Relaxed structures from a DFT study of these cases:
- a 2-atom W cluster on chlorinated monoclinic HfO2(-111), with 2.3 terminal Cl and 6.9 bridging Cl per nm²
- a single W adatom on chlorinated monoclinic HfO2(-111), with 2.3 terminal Cl and 6.9 bridging Cl per nm²
- a 3-atom W cluster on chlorinated monoclinic HfO2(-111), with 2.3 terminal Cl and 6.9 bridging Cl per nm²

They can include metastable forms and reference structures, such as a clean host or a free molecule. Learned potentials proposed many of the starting structures, and made any amorphous part.

A slab (Cl24Hf36O60W2), relaxed in rev-vdW-DF2 with the first 42 atoms held:
122
Lattice="11.8704 0 0 -4.9449 11.0328 0 0 0 29.8" pbc="T T F"
Cl 4.512 2.11 2
Cl -1.093 5.788 2
Cl 5.172 9.465 2
Cl -0.351 2.509 2.469
Cl 5.914 6.186 2.469
Cl 0.309 9.864 2.469
Cl 7.945 3.608 2.684
Cl 2.34 7.286 2.684
Cl -3.266 10.963 2.684
Cl 7.888 0.628 2.99
Cl 2.283 4.305 2.99
Cl -3.322 7.983 2.99
O 10.39 0.468 4.191
Hf 9.594 2.335 4.177
O 4.785 4.146 4.191
Hf 3.989 6.013 4.177
O -0.82 7.824 4.191
Hf -1.616 9.69 4.177
Hf 3.752 2.41 4.281
Hf -1.853 6.087 4.281
Hf 4.412 9.765 4.281
O 4.139 0.48 4.472
O -1.466 4.158 4.472
O 4.8 7.835 4.472
Hf 6.124 0.074 4.666
Hf 0.519 3.752 4.666
Hf 6.784 7.429 4.666
O 1.78 2.051 4.76
O 8.045 5.728 4.76
O 2.44 9.406 4.76
Hf 0.452 0.42 4.874
Hf 6.717 4.098 4.874
Hf 1.112 7.776 4.874
O 5.896 2.092 5.122
O 0.29 5.77 5.122
O 6.556 9.447 5.122
O -0.585 2.196 5.509
O 5.681 5.874 5.509
O 0.076 9.551 5.509
O 8.383 2.891 5.671
O 2.778 6.569 5.671
O -2.828 10.246 5.671
O 3.764 2.917 6.391
O -1.861 6.608 6.4
O 4.421 10.282 6.403
O 1.006 3.868 6.746
O 6.64 0.189 6.762
O 7.275 7.547 6.764
O 0.218 0.289 6.993
O 6.488 3.958 6.998
O 0.889 7.644 7.009
Hf 5.458 2.008 7.254
Hf -0.176 5.711 7.286
Hf 6.11 9.382 7.29
O 4.207 0.405 7.48
O -1.413 4.083 7.486
O 4.855 7.752 7.514
Hf -0.278 2.301 7.662
Hf 8.52 3.479 7.694
Hf 5.98 5.984 7.664
Hf 2.908 7.127 7.72
Hf 0.394 9.663 7.686
Hf -2.691 10.83 7.7
O -1.543 9.046 7.838
O 9.66 1.69 7.863
O 4.063 5.332 7.879
Hf 8.416 0.053 7.995
Hf 2.754 3.746 7.957
Hf -2.816 7.452 7.992
O 1.762 1.813 8.293
O 7.997 5.501 8.326
O 2.489 9.139 8.327
O 1.591 5.586 8.527
O -3.99 9.301 8.544
O 7.247 1.917 8.554
O 4.485 2.808 8.87
O -1.142 6.529 8.898
O 5.189 10.226 8.905
O -0.129 2.781 9.712
O 0.581 10.144 9.673
O 8.925 3.645 9.823
O 6.033 6.459 9.751
O -2.35 10.998 9.806
O 3.216 7.125 9.856
O 2.369 3.661 10.09
O 7.99 0.019 10.208
O -3.27 7.326 10.151
Hf 1.551 1.684 10.473
O 6.502 3.725 10.459
Hf 7.79 5.373 10.467
Hf 2.159 9.003 10.469
Hf 7.792 2.051 10.636
Hf 1.975 5.648 10.703
O 0.859 7.401 10.655
Hf -3.404 9.343 10.691
O 0.201 0.011 10.783
Hf 4.515 3.304 10.786
O -1.419 8.942 10.763
O 9.773 1.638 10.928
Hf -1.122 6.978 10.909
Hf 5.079 10.692 10.942
Hf -1.307 3.541 11.23
O 4.121 8.93 11.192
O 3.968 5.133 11.255
Hf 4.814 7.016 11.288
Hf -0.743 10.862 11.283
O 3.395 1.75 11.399
O -2.254 5.37 11.409
Cl 5.95 1.661 12.336
Cl 6.735 8.564 12.443
Cl 0.305 5.218 12.628
Cl 6.532 5.659 12.713
Cl 1.173 9.673 12.665
Cl 0.58 2.257 12.853
Cl 8.671 3.163 12.943
W -4.34 10.841 12.912
Cl 2.957 6.951 13.03
Cl -2.03 7.851 13.392
Cl 4.802 10.961 13.402
W -2.162 10.266 13.598
Cl 3.651 0.99 14.782
Cl -4.429 10.474 15.302

A slab (Cl24Hf36O60W3), relaxed in r2SCAN+rVV10 with the first 42 atoms held:
123
Lattice="11.8704 0 0 -4.9449 11.0328 0 0 0 29.8" pbc="T T F"
Cl 4.512 2.11 2
Cl -1.093 5.788 2
Cl 5.172 9.465 2
Cl -0.351 2.509 2.469
Cl 5.914 6.186 2.469
Cl 0.309 9.864 2.469
Cl 7.945 3.608 2.684
Cl 2.34 7.286 2.684
Cl -3.266 10.963 2.684
Cl 7.888 0.628 2.99
Cl 2.283 4.305 2.99
Cl -3.322 7.983 2.99
O 10.39 0.468 4.191
Hf 9.594 2.335 4.177
O 4.785 4.146 4.191
Hf 3.989 6.013 4.177
O -0.82 7.824 4.191
Hf -1.616 9.69 4.177
Hf 3.752 2.41 4.281
Hf -1.853 6.087 4.281
Hf 4.412 9.765 4.281
O 4.139 0.48 4.472
O -1.466 4.158 4.472
O 4.8 7.835 4.472
Hf 6.124 0.074 4.666
Hf 0.519 3.752 4.666
Hf 6.784 7.429 4.666
O 1.78 2.051 4.76
O 8.045 5.728 4.76
O 2.44 9.406 4.76
Hf 0.452 0.42 4.874
Hf 6.717 4.098 4.874
Hf 1.112 7.776 4.874
O 5.896 2.092 5.122
O 0.29 5.77 5.122
O 6.556 9.447 5.122
O -0.585 2.196 5.509
O 5.681 5.874 5.509
O 0.076 9.551 5.509
O 8.383 2.891 5.671
O 2.778 6.569 5.671
O -2.828 10.246 5.671
O 3.767 2.937 6.385
O -1.843 6.604 6.383
O 4.424 10.264 6.387
O 6.622 0.17 6.736
O 7.283 7.555 6.746
O 1.025 3.878 6.752
O 0.228 0.287 6.996
O 6.483 3.975 6.986
O 0.896 7.647 6.978
Hf 5.455 2.026 7.269
Hf -0.163 5.712 7.269
Hf 6.116 9.386 7.261
O 4.2 0.411 7.453
O -1.401 4.096 7.461
O 4.859 7.762 7.454
Hf 5.997 5.989 7.635
Hf 0.377 9.663 7.629
Hf -0.283 2.333 7.697
Hf 8.528 3.482 7.67
Hf 2.931 7.154 7.661
Hf -2.684 10.852 7.667
O 9.666 1.668 7.837
O -1.549 9.064 7.834
Hf 8.406 0.071 7.95
O 4.07 5.365 7.863
Hf 2.808 3.731 7.958
Hf -2.788 7.427 7.968
O 1.787 1.826 8.277
O 8.034 5.504 8.267
O 2.413 9.163 8.298
O 7.21 1.91 8.452
O 1.644 5.598 8.511
O -3.972 9.276 8.514
O 4.507 2.822 8.899
O -1.069 6.605 8.853
O 5.167 10.171 8.887
O -0.139 2.8 9.688
O 8.843 3.539 9.694
O 6.117 6.532 9.672
O 0.51 10.221 9.667
O 3.293 7.276 9.777
O -2.362 10.956 9.779
O 2.392 3.692 10.134
O -3.241 7.358 10.124
O 3.071 11.01 10.089
Hf 1.47 1.716 10.424
Hf 7.888 5.321 10.405
Hf 2.2 9.053 10.408
O 0.202 0.048 10.514
O 0.909 7.403 10.452
Hf 7.779 2.031 10.554
O 6.435 3.734 10.625
Hf 2.144 5.703 10.554
Hf -3.484 9.372 10.56
Hf 4.473 3.33 10.922
O -2.025 5.316 10.915
Hf -1.048 7.032 10.911
O -1.524 8.941 10.877
Hf 5.152 10.712 10.879
O 9.692 1.586 11.016
O 4.103 5.273 10.967
Hf 4.896 7.135 11.156
Hf -0.752 10.794 11.161
O 3.4 1.659 11.281
O 4.067 9.02 11.259
Hf 10.318 3.452 11.529
Cl 6.026 1.191 12.143
Cl 6.591 8.894 12.244
Cl 0.442 5.194 12.275
Cl 6.798 6.07 12.63
Cl 0.883 9.342 12.623
Cl 0.502 2.201 12.664
W 7.411 3.61 12.887
Cl 3.054 6.89 12.906
Cl -2.614 10.493 12.878
Cl -1.915 7.043 13.378
Cl 9.691 0.116 13.513
Cl 4.864 3.688 13.469
W 9.418 4.357 13.976
W 8.687 2.176 14.353
Cl 7.611 2.028 16.346

A slab (Cl24Hf36O60W3), relaxed in PBEsol with the first 42 atoms held:
123
Lattice="11.8704 0 0 -4.9449 11.0328 0 0 0 29.8" pbc="T T F"
Cl 4.512 2.11 2
Cl -1.093 5.788 2
Cl 5.172 9.465 2
Cl -0.351 2.509 2.469
Cl 5.914 6.186 2.469
Cl 0.309 9.864 2.469
Cl 7.945 3.608 2.684
Cl 2.34 7.286 2.684
Cl -3.266 10.963 2.684
Cl 7.888 0.628 2.99
Cl 2.283 4.305 2.99
Cl -3.322 7.983 2.99
O 10.39 0.468 4.191
Hf 9.594 2.335 4.177
O 4.785 4.146 4.191
Hf 3.989 6.013 4.177
O -0.82 7.824 4.191
Hf -1.616 9.69 4.177
Hf 3.752 2.41 4.281
Hf -1.853 6.087 4.281
Hf 4.412 9.765 4.281
O 4.139 0.48 4.472
O -1.466 4.158 4.472
O 4.8 7.835 4.472
Hf 6.124 0.074 4.666
Hf 0.519 3.752 4.666
Hf 6.784 7.429 4.666
O 1.78 2.051 4.76
O 8.045 5.728 4.76
O 2.44 9.406 4.76
Hf 0.452 0.42 4.874
Hf 6.717 4.098 4.874
Hf 1.112 7.776 4.874
O 5.896 2.092 5.122
O 0.29 5.77 5.122
O 6.556 9.447 5.122
O -0.585 2.196 5.509
O 5.681 5.874 5.509
O 0.076 9.551 5.509
O 8.383 2.891 5.671
O 2.778 6.569 5.671
O -2.828 10.246 5.671
O 3.765 2.932 6.388
O -1.845 6.598 6.384
O 4.422 10.257 6.388
O 6.619 0.167 6.738
O 7.278 7.553 6.749
O 1.022 3.876 6.755
O 0.228 0.285 6.993
O 6.482 3.973 6.983
O 0.896 7.644 6.976
Hf 5.449 2.02 7.264
Hf -0.168 5.706 7.265
Hf 6.112 9.38 7.256
O 4.198 0.406 7.459
O -1.404 4.091 7.465
O 4.856 7.758 7.461
Hf 5.996 5.989 7.635
Hf 0.379 9.662 7.631
Hf -0.281 2.332 7.697
Hf 8.521 3.475 7.669
Hf 2.924 7.146 7.661
Hf -2.69 10.846 7.666
O 9.664 1.664 7.829
O -1.55 9.062 7.831
O 4.067 5.362 7.859
Hf 8.407 0.068 7.953
Hf 2.808 3.729 7.965
Hf -2.786 7.427 7.972
O 1.785 1.82 8.277
O 8.029 5.499 8.266
O 2.408 9.155 8.301
O 7.21 1.906 8.448
O 1.643 5.594 8.51
O -3.972 9.276 8.511
O 4.509 2.821 8.901
O -1.072 6.6 8.852
O 5.167 10.168 8.886
O -0.143 2.784 9.686
O 8.846 3.533 9.695
O 6.107 6.516 9.674
O 0.5 10.204 9.669
O 3.293 7.27 9.779
O -2.363 10.953 9.779
O 2.393 3.684 10.135
O -3.246 7.356 10.119
O 3.064 10.997 10.087
Hf 1.465 1.705 10.425
Hf 7.877 5.317 10.398
Hf 2.193 9.039 10.41
O 0.197 0.04 10.525
Hf 7.775 2.019 10.546
O 0.904 7.394 10.46
O 6.439 3.723 10.631
Hf 2.142 5.696 10.556
Hf -3.487 9.368 10.56
Hf 4.473 3.319 10.925
O -2.041 5.313 10.913
Hf -1.054 7.024 10.913
O -1.532 8.934 10.899
Hf 5.143 10.701 10.875
O 9.684 1.578 11.012
O 4.099 5.263 10.988
Hf 4.889 7.127 11.16
Hf -0.758 10.791 11.161
O 3.391 1.655 11.296
O 4.057 9.015 11.278
Hf 10.31 3.446 11.513
Cl 6.017 1.197 12.137
Cl 6.577 8.882 12.234
Cl 0.418 5.187 12.257
Cl 0.485 2.22 12.65
Cl 6.808 6.069 12.623
Cl 0.876 9.359 12.613
W 7.392 3.605 12.853
Cl 3.008 6.885 12.874
Cl -2.647 10.493 12.853
Cl -1.902 7.016 13.374
Cl 9.755 0.156 13.509
Cl 4.908 3.686 13.47
W 9.397 4.365 13.942
W 8.687 2.17 14.317
Cl 7.637 2.047 16.309

A slab (Cl24Hf36O60W3), relaxed in rev-vdW-DF2 with the first 42 atoms held:
123
Lattice="11.8704 0 0 -4.9449 11.0328 0 0 0 29.8" pbc="T T F"
Cl 4.512 2.11 2
Cl -1.093 5.788 2
Cl 5.172 9.465 2
Cl -0.351 2.509 2.469
Cl 5.914 6.186 2.469
Cl 0.309 9.864 2.469
Cl 7.945 3.608 2.684
Cl 2.34 7.286 2.684
Cl -3.266 10.963 2.684
Cl 7.888 0.628 2.99
Cl 2.283 4.305 2.99
Cl -3.322 7.983 2.99
O 10.39 0.468 4.191
Hf 9.594 2.335 4.177
O 4.785 4.146 4.191
Hf 3.989 6.013 4.177
O -0.82 7.824 4.191
Hf -1.616 9.69 4.177
Hf 3.752 2.41 4.281
Hf -1.853 6.087 4.281
Hf 4.412 9.765 4.281
O 4.139 0.48 4.472
O -1.466 4.158 4.472
O 4.8 7.835 4.472
Hf 6.124 0.074 4.666
Hf 0.519 3.752 4.666
Hf 6.784 7.429 4.666
O 1.78 2.051 4.76
O 8.045 5.728 4.76
O 2.44 9.406 4.76
Hf 0.452 0.42 4.874
Hf 6.717 4.098 4.874
Hf 1.112 7.776 4.874
O 5.896 2.092 5.122
O 0.29 5.77 5.122
O 6.556 9.447 5.122
O -0.585 2.196 5.509
O 5.681 5.874 5.509
O 0.076 9.551 5.509
O 8.383 2.891 5.671
O 2.778 6.569 5.671
O -2.828 10.246 5.671
O 3.763 2.942 6.402
O -1.846 6.609 6.401
O 4.421 10.267 6.404
O 6.624 0.171 6.751
O 1.027 3.879 6.769
O 7.285 7.556 6.763
O 0.225 0.287 7.012
O 6.481 3.974 7.002
O 0.893 7.645 6.994
Hf 5.45 2.026 7.288
Hf -0.168 5.711 7.291
Hf 6.112 9.386 7.281
O 4.193 0.41 7.465
O -1.41 4.093 7.474
O 4.851 7.761 7.469
Hf -0.281 2.334 7.723
Hf 8.52 3.473 7.694
Hf 5.998 5.991 7.657
Hf 2.923 7.147 7.682
Hf 0.379 9.665 7.651
Hf -2.691 10.846 7.689
O 9.666 1.662 7.862
O 4.07 5.361 7.889
O -1.549 9.059 7.862
Hf 8.405 0.064 7.979
Hf 2.808 3.725 7.989
Hf -2.787 7.42 8.002
O 1.784 1.821 8.308
O 8.03 5.499 8.3
O 2.408 9.157 8.328
O 7.204 1.904 8.49
O 1.638 5.593 8.548
O -3.978 9.273 8.551
O 4.507 2.81 8.94
O -1.075 6.583 8.897
O 5.165 10.156 8.927
O -0.15 2.797 9.725
O 8.848 3.535 9.735
O 6.107 6.529 9.709
O 0.502 10.223 9.702
O 3.296 7.276 9.818
O -2.361 10.96 9.818
O 3.066 11.002 10.134
O 2.387 3.684 10.182
O -3.249 7.352 10.173
Hf 7.876 5.315 10.446
Hf 1.461 1.713 10.472
O 0.901 7.397 10.505
Hf 2.191 9.048 10.452
O 0.195 0.043 10.57
Hf 7.773 2.026 10.602
Hf 2.137 5.698 10.602
Hf -3.49 9.368 10.607
O 6.435 3.725 10.683
O -1.525 8.938 10.93
Hf 5.142 10.698 10.933
Hf 4.47 3.32 10.98
O -2.044 5.309 11.003
O 4.102 5.266 11.028
Hf -1.056 7.024 10.979
O 9.687 1.577 11.087
Hf 4.896 7.132 11.219
Hf -0.75 10.793 11.22
O 4.051 9.014 11.34
O 3.389 1.654 11.358
Hf 10.316 3.444 11.61
Cl 6.033 1.183 12.22
Cl 0.445 5.189 12.348
Cl 6.591 8.891 12.313
Cl 0.505 2.195 12.731
Cl 6.816 6.068 12.69
Cl 0.89 9.335 12.683
Cl -2.615 10.48 12.943
W 7.417 3.595 12.961
Cl 3.057 6.87 12.981
Cl -1.888 7.057 13.449
Cl 4.871 3.686 13.538
Cl 9.723 0.103 13.592
W 9.424 4.333 14.078
W 8.677 2.138 14.438
Cl 7.563 2.022 16.422
